Relaxed structures: I-42d CuAlTe2(001) on I-42d AgGaS2(101)

2 cells of CuAlTe2(001) on 2 of AgGaS2(101), with [010] along [010]; the film is strained by −1.9% and −4.7% in the plane and +4.2% along its normal. The learned potential PET-MAD placed the film on the substrate, for up to three pairs of terminations. DFT then relaxed up to 6 Å on each side of the interface, with the rest of the substrate held and the rest of the film rigid, and the same atoms of each slab alone.

The interface (20 Ag, 14 Al, 14 Cu, 20 Ga, 40 S and 28 Te atoms), relaxed in r2SCAN+rVV10:
136
Lattice="5.7346 0 0 0 11.8003 0 0 0 60.48" pbc="T T F"
S 4.384 3.413 6.965
S 1.516 9.313 6.965
S 1.589 1.16 7.761
S 4.456 7.06 7.761
Ga 5.394 5.062 7.976
Ga 2.527 10.963 7.976
Ga 2.873 2.864 8.531
Ga 0.005 8.764 8.531
S 1.555 4.713 9.091
S 4.422 10.613 9.091
Ag 0.126 0.816 9.8
Ag 2.994 6.716 9.8
S 4.058 2.475 10.47
S 1.191 8.375 10.47
Ag 5.728 4.291 11.063
Ag 2.861 10.191 11.063
S 1.434 0.329 11.918
S 4.301 6.229 11.918
Ga 2.867 2.046 12.354
Ga 0 7.947 12.354
S 1.651 3.87 12.981
S 4.518 9.77 12.981
Ga 2.867 5.693 13.607
Ga 0 11.593 13.607
S 4.301 1.511 14.044
S 1.434 7.411 14.044
Ag 0 3.44 14.86
Ag 2.867 9.34 14.86
S 4.084 5.263 15.487
S 1.216 11.163 15.487
Ag 2.867 1.186 16.113
Ag 0 7.087 16.113
S 1.434 3.115 16.929
S 4.301 9.015 16.929
Ga 2.867 4.833 17.366
Ga 0 10.733 17.366
S 4.518 0.756 17.992
S 1.651 6.657 17.992
Ga 0 2.58 18.619
Ga 2.867 8.48 18.619
S 4.301 4.298 19.056
S 1.434 10.198 19.056
Ag 2.867 0.326 19.872
Ag 0 6.227 19.872
S 1.216 2.15 20.498
S 4.084 8.05 20.498
Ag 2.867 3.973 21.125
Ag 0 9.873 21.125
S 4.301 0.002 21.941
S 1.434 5.902 21.941
Ga 0 1.72 22.378
Ga 2.867 7.62 22.378
S 4.518 3.543 23.004
S 1.651 9.443 23.004
Ga 0 5.367 23.631
Ga 2.867 11.267 23.631
S 1.434 1.184 24.068
S 4.301 7.085 24.068
Ag 2.867 3.113 24.884
Ag 0 9.014 24.884
S 1.216 4.937 25.51
S 4.084 10.837 25.51
Ag 5.658 0.946 26.125
Ag 2.827 6.761 26.115
S 4.216 2.824 27.032
S 1.489 8.687 27.069
Ga 5.728 4.461 27.38
Ga 2.837 10.493 27.392
S 4.632 6.406 27.887
S 1.676 0.559 27.965
Ga 2.901 2.277 28.845
Ga 5.72 8.214 28.768
S 4.469 10.107 28.889
S 1.357 3.986 29.116
Ag 2.413 6.484 29.126
Ag 0.086 0.241 29.96
S 4.212 1.964 30.763
S 0.303 7.734 31.017
Ag 5.421 4.391 31.053
Ag 3.94 9.137 31.184
Te 3.006 5.621 31.654
Te 1.905 10.845 31.654
Al 3.389 0.885 32.64
Cu 0.294 9.216 32.865
Cu 1.377 4.609 33.242
Al 4.128 7.432 33.152
Te 4.986 11.277 34.315
Te 2.216 2.506 34.372
Te 5.164 5.453 34.586
Te 2.138 8.493 34.573
Al 0.743 0.966 35.957
Cu 3.622 3.937 35.98
Cu 3.651 9.935 36.02
Al 0.836 6.934 36.132
Te 5.019 2.507 37.578
Te 2.297 5.454 37.583
Te 5.019 8.408 37.578
Te 2.297 11.354 37.583
Cu 3.664 1.027 39.148
Al 0.788 3.979 39.128
Cu 3.664 6.927 39.148
Al 0.788 9.879 39.128
Te 2.231 2.463 40.692
Te 5.098 5.5 40.698
Te 2.231 8.363 40.692
Te 5.098 11.4 40.698
Cu 0.795 1.037 42.239
Cu 0.795 6.938 42.239
Al 3.66 3.983 42.262
Al 3.66 9.883 42.262
Te 5.164 2.503 43.812
Te 2.152 5.457 43.807
Te 5.164 8.404 43.812
Te 2.152 11.358 43.807
Al 3.656 1.029 45.356
Cu 0.797 3.977 45.377
Al 3.656 6.929 45.356
Cu 0.797 9.877 45.377
Te 2.23 2.55 46.926
Te 5.098 5.413 46.921
Te 2.23 8.45 46.926
Te 5.098 11.313 46.921
Al 0.81 1.049 48.483
Cu 3.66 3.962 48.488
Al 0.81 6.949 48.483
Cu 3.66 9.863 48.488
Te 2.285 5.46 50.041
Te 2.285 11.36 50.041
Te 4.988 2.423 50.062
Te 4.988 8.323 50.062
Al 0.305 4.426 51.368
Al 0.305 10.326 51.368
Cu 4.241 0.441 51.514
Cu 4.241 6.341 51.514
Te 5.056 5.126 53.499
Te 5.056 11.027 53.499

The strained slab of I-42d CuAlTe2(001) alone (14 Al, 14 Cu and 28 Te atoms), relaxed in r2SCAN+rVV10:
56
Lattice="5.7346 0 0 0 11.8003 0 0 0 35.84" pbc="T T F"
Te 2.622 5.277 6.681
Te 2.619 11.183 6.681
Cu 1.35 4.537 8.669
Cu 1.35 10.437 8.669
Al 3.247 0.462 8.788
Al 3.247 6.361 8.787
Te 2.214 2.489 10.069
Te 2.215 8.388 10.067
Te 5.191 5.308 10.181
Te 5.19 11.207 10.181
Al 0.819 1.012 11.718
Cu 3.657 3.886 11.661
Al 0.82 6.912 11.718
Cu 3.656 9.785 11.661
Te 5.031 2.447 13.244
Te 2.308 5.393 13.249
Te 5.031 8.347 13.244
Te 2.308 11.293 13.249
Cu 3.676 0.966 14.814
Al 0.8 3.918 14.793
Cu 3.676 6.866 14.814
Al 0.8 9.819 14.793
Te 2.242 2.402 16.358
Te 5.109 5.439 16.363
Te 2.242 8.303 16.358
Te 5.109 11.339 16.363
Cu 0.807 0.977 17.904
Al 3.671 3.922 17.927
Cu 0.807 6.877 17.904
Al 3.671 9.822 17.927
Te 5.175 2.443 19.477
Te 2.164 5.397 19.472
Te 5.175 8.343 19.477
Te 2.164 11.297 19.472
Al 3.667 0.968 21.022
Cu 0.809 3.916 21.043
Al 3.667 6.868 21.022
Cu 0.809 9.816 21.043
Te 2.242 2.489 22.592
Te 5.109 5.353 22.587
Te 2.242 8.389 22.592
Te 5.109 11.253 22.587
Al 0.821 0.988 24.148
Al 0.821 6.888 24.148
Cu 3.671 3.902 24.154
Cu 3.671 9.802 24.154
Te 5 2.362 25.728
Te 2.296 5.399 25.706
Te 5 8.262 25.728
Te 2.296 11.3 25.706
Al 0.316 4.365 27.033
Al 0.316 10.265 27.033
Cu 4.252 0.38 27.179
Cu 4.252 6.281 27.179
Te 5.067 5.066 29.164
Te 5.067 10.966 29.164

The interface (20 Ag, 14 Al, 14 Cu, 20 Ga, 40 S and 28 Te atoms), relaxed in r2SCAN+rVV10:
136
Lattice="5.7346 0 0 0 11.8003 0 0 0 60.48" pbc="T T F"
S 0.87 5.686 6.796
S 3.737 11.586 6.796
Ag 2.686 4.28 7.256
Ag 5.554 10.181 7.256
Ag 5.454 1.109 8.04
Ag 2.586 7.009 8.04
S 4.417 3.369 8.57
S 1.55 9.27 8.57
Ga 0.081 5.209 8.833
Ga 2.948 11.109 8.833
S 1.679 1.091 9.56
S 4.546 6.991 9.56
Ga 2.863 2.936 10.213
Ga 5.731 8.836 10.213
S 1.426 4.65 10.63
S 4.293 10.55 10.63
Ag 0.019 0.664 11.435
Ag 2.886 6.564 11.435
S 4.084 2.476 12.077
S 1.216 8.376 12.077
Ag 0 4.3 12.704
Ag 2.867 10.2 12.704
S 1.434 0.329 13.52
S 4.301 6.229 13.52
Ga 2.867 2.046 13.957
Ga 0 7.947 13.957
S 1.651 3.87 14.583
S 4.518 9.77 14.583
Ga 2.867 5.693 15.21
Ga 0 11.593 15.21
S 4.301 1.511 15.647
S 1.434 7.411 15.647
Ag 0 3.44 16.463
Ag 2.867 9.34 16.463
S 4.084 5.263 17.089
S 1.216 11.163 17.089
Ag 2.867 1.186 17.716
Ag 0 7.087 17.716
S 1.434 3.115 18.532
S 4.301 9.015 18.532
Ga 2.867 4.833 18.969
Ga 0 10.733 18.969
S 4.518 0.756 19.595
S 1.651 6.657 19.595
Ga 0 2.58 20.222
Ga 2.867 8.48 20.222
S 4.301 4.298 20.658
S 1.434 10.198 20.658
Ag 2.867 0.326 21.475
Ag 0 6.227 21.475
S 1.216 2.15 22.101
S 4.084 8.05 22.101
Ag 2.867 3.973 22.728
Ag 0 9.873 22.728
S 4.301 0.002 23.544
S 1.434 5.902 23.544
Ga 0 1.72 23.981
Ga 2.867 7.62 23.981
S 4.518 3.543 24.607
S 1.651 9.443 24.607
Ga 0 5.367 25.234
Ga 2.867 11.267 25.234
S 1.368 1.133 25.693
S 4.273 7.065 25.675
Ag 2.673 3.167 26.294
Ag 5.596 9.075 26.379
S 1.182 5.024 27.155
S 4.098 10.95 27.154
Ag 5.637 1.09 27.842
Ag 2.915 6.805 27.824
S 4.09 3.002 28.413
S 1.475 8.84 28.361
Ga 5.613 4.618 29.004
Ga 2.802 10.578 28.991
S 1.46 0.436 29.687
S 4.538 6.457 29.719
Ga 2.61 2.385 30.064
Ga 0.164 8.224 30.082
S 1.153 4.015 30.788
S 4.515 9.975 30.769
Te 2.007 7.358 31.748
Te 4.008 1.562 31.992
Al 3.735 9.01 32.699
Cu 0.784 5.416 32.868
Al 4.868 3.632 33.293
Cu 2.097 1.031 33.513
Te 5.376 7.452 34.322
Te 2.74 4.747 34.541
Te 2.752 10.576 34.554
Te 0.089 1.709 34.86
Al 1.24 8.989 36.03
Cu 4.176 0.217 36.127
Cu 4.13 6.169 36.135
Al 1.472 3.305 36.255
Te 2.847 1.726 37.703
Te 5.57 4.68 37.698
Te 2.847 7.626 37.703
Te 5.57 10.58 37.698
Al 1.338 0.251 39.247
Al 1.338 6.151 39.247
Cu 4.215 3.199 39.268
Cu 4.215 9.099 39.268
Te 5.648 1.772 40.817
Te 2.781 4.636 40.812
Te 5.648 7.672 40.817
Te 2.781 10.536 40.812
Al 4.21 0.255 42.381
Cu 1.345 3.21 42.359
Al 4.21 6.155 42.381
Cu 1.345 9.11 42.359
Te 2.702 1.73 43.926
Te 5.714 4.676 43.931
Te 2.702 7.63 43.926
Te 5.714 10.576 43.931
Cu 1.347 0.249 45.496
Al 4.206 3.201 45.476
Cu 1.347 6.149 45.496
Al 4.206 9.101 45.476
Te 5.648 1.685 47.041
Te 2.78 4.722 47.046
Te 5.648 7.585 47.041
Te 2.78 10.622 47.046
Cu 4.21 0.234 48.608
Al 1.36 3.221 48.603
Cu 4.21 6.135 48.608
Al 1.36 9.121 48.603
Te 2.835 1.732 50.16
Te 5.538 4.595 50.182
Te 2.835 7.632 50.16
Te 5.538 10.495 50.182
Al 0.855 0.698 51.488
Al 0.855 6.598 51.488
Cu 4.791 2.613 51.633
Cu 4.791 8.514 51.633
Te 5.606 1.399 53.618
Te 5.606 7.299 53.618
